Relaxed surfaces of AlTaO4 (P2/c)

Miller indices refer to the conventional cell with roughly a = 4.5 Å, b = 5.5 Å, c = 4.9 Å, beta = 90.5°. A slab's termination, or an adsorbate's site, needn't be the most stable one. Unless it was free, the lattice is the bulk crystal's, which may come from another functional.

A (11-1) slab (8 Al, 32 O and 8 Ta atoms), relaxed in r2SCAN+rVV10:
48
Lattice="6.7302 0 0 -3.1165 6.3463 0 0 0 25.7703" pbc="T T F"
O 4.732 3.137 7.502
O 2.635 1.115 7.856
O 0.558 2.832 7.87
O 5.726 0.68 8.396
Al 0.888 1.118 8.435
Ta -0.597 4.121 8.536
O -2.168 5.555 8.562
Ta 4.122 1.8 8.656
Al 2.796 5.271 9.07
O 0.894 5.229 9.216
O 2.952 3.436 9.471
O -1.128 3.152 9.996
O 1.13 1.455 10.247
O 3.754 1.223 10.582
O 2.782 5.801 10.824
Ta 2.507 2.74 11.246
Al 0.906 5.803 11.154
O -0.945 5.422 11.342
O 0.997 3.894 11.558
Ta 0.702 0.229 11.707
Al -0.863 3.532 11.793
O 3.969 3.556 12.152
O -0.648 1.752 12.321
O 1.983 1.502 12.725
O 1.134 6.142 13.045
O 3.765 5.891 13.449
O -0.853 4.088 13.618
Al 3.98 4.112 13.977
Ta 5.531 1.068 14.063
O 2.119 3.75 14.212
O 4.062 2.222 14.428
Ta 0.609 4.903 14.524
Al 2.211 1.841 14.617
O 0.334 1.842 14.947
O 2.479 0.074 15.188
O 1.986 6.188 15.523
O 4.244 4.492 15.775
O 0.165 4.208 16.3
O 2.222 2.414 16.554
Al 0.32 2.372 16.701
Ta -1.006 5.844 17.114
O 5.285 2.088 17.208
Ta 3.713 3.523 17.234
Al 5.345 0.179 17.335
O 0.507 0.617 17.374
O 3.598 0.182 17.914
O 2.559 4.812 17.9
O -1.616 4.507 18.268

A (011) slab (6 Al, 24 O and 6 Ta atoms), relaxed in r2SCAN+rVV10:
36
Lattice="4.5159 0 0 0.1288 7.3019 0 0 0 25.5681" pbc="T T F"
O 3.363 1.101 7.479
O 1.226 5.852 7.831
Al 4.625 7.19 8.044
O 3.105 3.8 8.21
Ta 2.505 2.096 8.862
O 1.042 0.857 9.074
Ta 2.228 5.159 9.256
O 3.645 6.533 9.374
O 1.224 3.472 9.818
O 3.576 1.825 10.332
Al 0.057 0.174 10.74
O 1.344 6.041 10.818
O 3.421 4.469 11.032
Al 0.137 3.082 11.314
O 1.087 1.432 11.675
O 3.498 7.102 12.07
Ta 2.45 5.329 12.459
O 1.148 3.942 12.642
O 3.626 2.555 12.926
Ta 2.324 1.169 13.109
O 1.404 6.698 13.498
O 3.687 5.066 13.893
Al 0.12 3.416 14.254
O 1.353 2.029 14.536
O 3.43 0.457 14.75
Al 0.2 6.324 14.828
O 1.197 4.673 15.236
O 3.55 3.026 15.75
O 1.257 7.267 16.194
Ta 2.545 1.339 16.312
O 3.732 5.641 16.494
Ta 2.269 4.402 16.706
O 1.669 2.698 17.358
Al 0.278 6.61 17.524
O 3.548 0.646 17.737
O 1.41 5.397 18.089

A (110) slab (6 Al, 24 O and 6 Ta atoms), relaxed in r2SCAN+rVV10:
36
Lattice="4.8723 0 0 -0.1194 7.0692 0 0 0 24.5324" pbc="T T F"
O 0.906 1.574 7.121
O 1.368 5.061 7.091
Al 1.304 3.317 7.691
Ta 0.932 6.825 7.749
O 2.934 2.834 8.154
O 4.158 6.379 8.317
O 1.998 0.085 9.333
O 0.428 3.644 9.27
Ta 3.616 2.785 9.855
Al 3.511 6.438 10.025
O 4.478 1.106 10.148
O 2.798 4.708 10.137
O 1.99 2.34 10.899
O 0.253 5.936 10.92
Al 1.186 0.648 11.059
Ta 1.179 4.285 11.176
O 2.667 6.897 11.682
O 4.442 3.364 11.759
O 0.43 0.823 12.774
O 2.086 4.359 12.851
Ta 3.574 6.97 13.357
Al 3.686 3.538 13.473
O 2.882 1.846 13.633
O 4.5 5.319 13.612
O 0.394 3.08 14.385
O 1.955 6.548 14.395
Al 1.242 4.818 14.508
Ta 1.256 1.402 14.677
O 2.874 4.101 15.199
O 4.444 0.542 15.262
O 0.595 4.877 16.216
O 1.938 1.353 16.378
Al 3.568 0.869 16.841
Ta 3.821 4.431 16.783
O 3.966 2.612 17.411
O 3.385 6.195 17.442

A (11-1) slab (12 Al, 48 O and 12 Ta atoms), relaxed in r2SCAN+rVV10 with the first 26 atoms held:
72
Lattice="6.7302 0 0 -3.1165 6.3463 0 0 0 31.3732" pbc="T T F"
O 1.971 1.498 12.717
O 1.146 6.146 13.053
O 3.778 5.903 13.457
O -0.851 4.079 13.618
Al 4.02 4.121 14.018
Ta 5.578 1.088 14.102
O 2.161 3.748 14.168
O 4.072 2.213 14.403
Ta 0.655 4.873 14.47
Al 2.213 1.84 14.554
O 0.354 1.882 14.954
O 2.455 0.058 15.115
O 1.971 6.162 15.519
O 4.262 4.463 15.854
O 0.164 4.22 16.259
O 2.265 2.396 16.419
Al 0.406 2.438 16.82
Ta -1.152 5.751 16.903
O 5.277 2.065 16.97
O 0.458 0.53 17.205
Ta 3.771 3.19 17.271
Al 5.33 0.157 17.355
O 3.471 0.199 17.755
O 2.455 4.721 17.916
O -1.643 4.479 18.32
O 0.649 2.78 18.656
O 4.722 3.136 7.503
O 2.627 1.115 7.857
O 0.549 2.832 7.87
O 5.717 0.68 8.397
Al 0.88 1.119 8.438
Ta -0.604 4.121 8.537
O -2.178 5.555 8.566
Ta 4.114 1.8 8.657
Al 2.784 5.271 9.068
O 0.884 5.23 9.218
O 2.942 3.436 9.472
O -1.134 3.149 9.995
O 1.122 1.457 10.248
O 3.746 1.227 10.586
O 2.77 5.797 10.824
Al 0.898 5.809 11.166
Ta 2.512 2.75 11.252
O -0.95 5.422 11.346
O 0.989 3.893 11.568
Ta 0.689 0.227 11.698
Al -0.873 3.524 11.79
O 3.972 3.564 12.153
O -0.653 1.745 12.328
O 3.272 2.533 19.045
O 5.378 0.714 19.22
Al 3.493 0.754 19.583
Ta 1.93 4.051 19.675
O 1.63 0.385 19.805
O 0.453 5.202 20.028
Ta 0.108 1.528 20.121
Al -1.395 4.815 20.208
O 3.463 4.828 20.55
O -1.127 3.051 20.787
O 1.497 2.821 21.125
O 3.753 1.129 21.378
O -0.323 0.842 21.901
O -1.382 5.395 22.156
Al 3.449 5.353 22.305
Ta 5.236 2.478 22.716
Ta 3.224 0.157 22.836
O 1.681 5.069 22.807
Al 1.739 3.159 22.935
O 3.633 3.598 22.976
O 2.07 1.446 23.503
O -0.008 3.163 23.516
O 4.627 1.142 23.87
